Relaxed crystal structures

Ti10GeSb6 (P-31m), relaxed in r2SCAN:
{"group": "P-31m", "cell": {"a": 8.095, "c": 5.494}, "sites": [["Ti", "2c", "1/3", "2/3", 0], ["Ti", "2d", "1/3", "2/3", 0.5], ["Ti", "6k", 0.2581, 0, 0.2635], ["Ge", "1a", 0, 0, 0], ["Sb", "6k", 0.3884, 0, 0.7503]]}

Ti5Sb3 (P63/mcm), relaxed in r2SCAN:
{"group": "P6_3/mcm", "cell": {"a": 8.042, "c": 5.425}, "sites": [["Ti", "4d", "1/3", "2/3", 0], ["Ti", "6g", 0.2572, 0, 0.25], ["Sb", "6g", 0.6164, 0, 0.25]]}

Ti8Sb (I4/mmm), relaxed in r2SCAN:
{"group": "I4/mmm", "cell": {"a": 9.046, "c": 3.874}, "sites": [["Ti", "8h", 0.3277, 0.3277, 0], ["Ti", "8i", 0.3385, 0, 0], ["Sb", "2a", 0, 0, 0]]}

Ti8Sb (R-3), relaxed in r2SCAN:
{"group": "R-3", "cell": {"a": 8.111, "c": 8.514}, "sites": [["Sb", "3a", 0, 0, 0], ["Ti", "6c", 0, 0, 0.3455], ["Ti", "18f", 0.3374, -0.0015, 0.1276]]}
